Relaxed point defects in ZnMg3O4 (P63mc)

Each is one defect in a periodic cell, named by the atoms that it adds and removes. Nearby atoms may have rearranged, and its site needn't be the most stable one. Unless it was free, the lattice is the bulk crystal's, which may come from another functional.

One Zn vacancy (Mg72O96Zn23, charge -2), relaxed in r2SCAN:
191
Lattice="6.5341 -11.3173 0 -6.5341 -11.3173 0 0 0 -15.3224" pbc="T T T"
Mg -1.621 -16.035 -15.32
Mg 1.624 -16.035 -15.321
Mg 0.001 -13.212 -15.319
Mg -4.897 -10.362 -15.32
Mg -1.64 -10.369 -15.319
Mg 1.642 -10.369 -15.319
Mg 4.898 -10.363 -15.32
Mg -3.274 -7.552 -15.321
Mg 3.274 -7.553 -15.32
O -1.651 -16.013 -13.329
O 1.654 -16.012 -13.33
O -3.26 -13.199 -13.311
O 0.001 -13.18 -13.336
O 3.263 -13.2 -13.311
O -4.892 -10.4 -13.329
O -1.612 -10.386 -13.336
O 1.612 -10.386 -13.336
O 4.893 -10.401 -13.329
O 0.001 -7.55 -13.311
O -3.239 -7.539 -13.33
O 3.24 -7.539 -13.329
O -1.643 -4.721 -13.343
O 1.648 -4.722 -13.344
O 0.002 -1.872 -13.344
O 0 -18.862 -12.914
Mg 0 -20.741 -12.808
Mg -1.628 -17.923 -12.808
Mg 1.628 -17.922 -12.812
Mg -3.268 -15.074 -12.775
Zn 0.001 -15.098 -12.777
Mg 3.272 -15.075 -12.775
Mg -4.888 -12.269 -12.775
Mg -1.64 -12.264 -12.767
Mg 1.642 -12.265 -12.767
Mg 4.891 -12.27 -12.775
Zn -3.273 -9.427 -12.777
Mg 0.001 -9.421 -12.766
Zn 3.274 -9.428 -12.777
Mg -1.619 -6.605 -12.775
Mg 1.621 -6.605 -12.775
Zn 0.003 -3.771 -12.783
O 0.001 -20.838 -10.781
O -1.712 -17.873 -10.781
O 1.715 -17.872 -10.784
O -3.277 -15.091 -10.792
O 0.002 -15.075 -10.77
O 3.281 -15.092 -10.792
O -4.908 -12.267 -10.792
O 4.911 -12.268 -10.791
O -1.613 -12.249 -10.785
O 1.617 -12.25 -10.785
O -3.254 -9.437 -10.77
O 0.001 -9.449 -10.785
O 3.255 -9.438 -10.769
O -1.63 -6.588 -10.792
O 1.632 -6.589 -10.791
O 0.002 -3.772 -10.777
Zn 0.002 -18.859 -10.462
Mg -1.629 -16.015 -10.237
Mg 1.632 -16.015 -10.238
Zn -3.262 -13.2 -10.222
Mg 0.002 -13.211 -10.216
Zn 3.266 -13.2 -10.222
Mg -4.883 -10.378 -10.237
Mg -1.638 -10.369 -10.216
Mg 1.64 -10.37 -10.216
Mg 4.885 -10.379 -10.237
Mg -3.253 -7.555 -10.237
Mg 3.255 -7.557 -10.236
Zn 0.001 -7.546 -10.222
Mg -1.621 -4.708 -10.226
Mg 1.626 -4.708 -10.227
Mg 0.002 -1.897 -10.227
O 0.001 -18.861 -8.35
O -1.65 -16.025 -8.255
O 1.653 -16.024 -8.256
O -4.901 -10.392 -8.255
O 4.903 -10.393 -8.255
O -3.25 -7.533 -8.256
O 3.252 -7.535 -8.255
O -3.264 -13.202 -8.222
O 0.001 -13.179 -8.239
O 3.267 -13.202 -8.222
O -1.611 -10.386 -8.239
O 1.613 -10.386 -8.24
O 0.001 -7.545 -8.222
O -1.641 -4.72 -8.246
O 1.645 -4.72 -8.248
O 0.002 -1.875 -8.248
Mg 0.001 -20.717 -7.748
Mg -1.606 -17.934 -7.748
Mg 1.608 -17.934 -7.748
Mg -3.266 -15.08 -7.672
Zn 0.002 -15.092 -7.678
Mg 3.27 -15.08 -7.671
Mg -4.892 -12.265 -7.672
Mg -1.641 -12.265 -7.661
Mg 1.644 -12.266 -7.661
Mg 4.895 -12.265 -7.672
Zn -3.267 -9.429 -7.678
Mg 0.001 -9.419 -7.661
Zn 3.269 -9.431 -7.678
Mg -1.624 -6.604 -7.672
Mg 1.627 -6.604 -7.672
Zn 0.003 -3.772 -7.662
O 0.001 -20.755 -5.763
O -1.64 -17.914 -5.763
O 1.642 -17.914 -5.763
O -3.268 -15.106 -5.698
O 0.002 -15.087 -5.689
O 3.272 -15.107 -5.697
O -4.916 -12.252 -5.698
O -1.617 -12.251 -5.685
O 1.621 -12.251 -5.685
O 4.921 -12.253 -5.698
O -3.264 -9.431 -5.689
O 0.002 -9.446 -5.685
O 3.266 -9.432 -5.689
O -1.647 -6.588 -5.697
O 1.65 -6.588 -5.698
O 0.003 -3.771 -5.663
Zn 0.001 -18.861 -5.122
Mg -1.619 -16.047 -5.136
Mg 1.622 -16.046 -5.136
Zn -3.27 -13.205 -5.107
Mg 0.002 -13.221 -5.104
Zn 3.275 -13.206 -5.107
Mg -4.905 -10.354 -5.136
Mg -1.647 -10.364 -5.104
Mg 1.649 -10.365 -5.103
Mg 4.907 -10.355 -5.136
Mg -3.284 -7.549 -5.136
Zn 0.002 -7.536 -5.107
Mg 3.287 -7.549 -5.136
Mg -1.626 -4.711 -5.1
Mg 1.631 -4.711 -5.1
Mg 0.002 -1.891 -5.1
O 0.002 -18.861 -3.155
O -1.64 -16.04 -3.174
O 1.643 -16.04 -3.174
O -4.91 -10.376 -3.174
O 4.912 -10.377 -3.174
O -3.269 -7.533 -3.174
O 3.27 -7.534 -3.174
O -3.269 -13.205 -3.118
O 0.002 -13.187 -3.132
O 3.273 -13.207 -3.118
O -1.618 -10.381 -3.132
O 1.619 -10.382 -3.131
O 0 -7.537 -3.118
O -1.649 -4.724 -3.125
O 1.654 -4.725 -3.124
O 0.002 -1.865 -3.124
Zn 0.002 -15.115 -2.557
Mg -1.641 -12.265 -2.553
Mg 1.645 -12.266 -2.553
Zn -3.288 -9.417 -2.557
Mg 0.001 -9.417 -2.553
Zn 3.29 -9.418 -2.557
Mg 0.001 -20.722 -2.495
Mg -1.611 -17.931 -2.495
Mg 1.612 -17.931 -2.493
Mg -3.245 -15.091 -2.541
Mg 3.249 -15.092 -2.541
Mg -4.891 -12.241 -2.541
Mg 4.894 -12.241 -2.541
Mg -1.645 -6.615 -2.542
Mg 1.647 -6.617 -2.541
Zn 0.002 -3.772 -2.545
O 0 -21.013 -0.624
O -1.865 -17.786 -0.624
O 1.859 -17.789 -0.621
O -3.269 -15.067 -0.567
O 0.002 -15.069 -0.563
O 3.272 -15.067 -0.567
O -4.883 -12.272 -0.568
O 4.887 -12.274 -0.568
O -1.604 -12.243 -0.575
O 1.607 -12.244 -0.576
O 0.001 -9.461 -0.576
O -3.248 -9.44 -0.563
O 3.25 -9.441 -0.564
O -1.612 -6.608 -0.568
O 1.614 -6.607 -0.568
O 0.001 -3.772 -0.549
Zn -3.252 -13.193 0.001
Zn 3.255 -13.194 0.001
Zn 0.001 -7.559 0.001
Mg -1.641 -4.72 -0.012
Mg 1.644 -4.719 -0.012
Mg 0.002 -1.876 -0.012
